Relaxed surfaces of SrAs3 (C2/m)

Miller indices refer to the conventional cell with roughly a = 9.7 Å, b = 7.7 Å, c = 5.9 Å, beta = 112.9°. A slab's termination, or an adsorbate's site, needn't be the most stable one. Unless it was free, the lattice is the bulk crystal's, which may come from another functional.

A (001) slab (18 As and 6 Sr atoms), relaxed in r2SCAN:
24
Lattice="6.1836 0 0 -1.3587 6.0325 0 0 0 30.0039" pbc="T T F"
Sr 1.05 4.106 8.056
As 3.878 1.844 8.314
As 1.556 1.116 8.414
As 4.078 4.27 8.414
As 4.576 1.286 10.616
As 0.726 2.038 10.574
As 2.996 4.876 10.574
Sr -0.194 5.101 11.435
Sr 2.868 2.652 13.134
As 5.64 0.435 13.852
As -0.292 2.862 13.945
As 1.969 5.689 13.945
As 2.498 0.63 16.059
As 4.759 3.457 16.059
As -1.173 5.884 16.152
Sr 1.599 3.667 16.87
Sr 4.661 1.218 18.569
As 1.471 1.443 19.43
As 3.741 4.281 19.43
As -0.109 5.033 19.388
As 0.389 2.049 21.59
As 2.911 5.203 21.59
As 0.589 4.475 21.69
Sr 3.417 2.213 21.948

A (111) slab (18 As and 6 Sr atoms), relaxed in r2SCAN:
24
Lattice="6.1836 0 0 3.0288 9.2572 0 0 0 24.8102" pbc="T T F"
As 4.545 7.557 7.748
As 6.9 8.082 8.003
As 7.507 4.359 8.104
Sr 4.37 4.332 8.825
Sr 1.156 1.166 8.951
As 4.18 0.792 9.49
As 7.609 6.288 9.567
As 3.744 7.106 10.021
As 6.351 3.155 11.249
As 3.022 0.13 11.56
As 2.51 3.827 11.651
Sr 5.875 6.049 12.375
Sr 9.037 9.03 12.435
As 3.19 1.994 13.159
As 2.678 5.692 13.25
As 5.532 2.667 13.561
As 4.984 7.973 14.789
As 7.303 8.791 15.243
As 7.703 5.03 15.32
Sr 4.544 4.656 15.86
Sr 1.33 1.49 15.985
As 4.376 1.463 16.707
As 8.013 6.997 16.807
As 4.183 7.522 17.062

A (201) slab (24 As and 8 Sr atoms), relaxed in r2SCAN:
32
Lattice="7.7247 0 0 -3.8623 8.985 0 0 0 26.659" pbc="T T F"
As 1.892 0.089 7.848
As 5.833 0.089 7.848
As 3.862 7.559 8.133
Sr 0 2.404 8.618
Sr 0 7.151 9.518
As 3.862 3.559 9.598
As 1.863 0.397 10.274
As 5.862 0.397 10.274
As -1.793 4.555 10.469
As 1.793 4.555 10.469
As 3.862 1.614 11.077
Sr 3.862 6.805 11.385
Sr 0 1.925 12.421
As 0 7.434 12.775
As 2.034 4.284 12.922
As 5.69 4.284 12.922
As -2.034 8.398 13.737
As 2.034 8.398 13.737
As 0 5.247 13.884
Sr 3.862 1.772 14.238
Sr 3.862 5.877 15.274
As 0 2.082 15.582
As -1.793 8.126 16.19
As 1.793 8.126 16.19
As 2 3.299 16.385
As 5.725 3.299 16.385
As 0 0.137 17.061
Sr 0 5.531 17.141
Sr 3.862 1.292 18.041
As 3.862 5.123 18.526
As 1.97 3.608 18.811
As 5.754 3.608 18.811
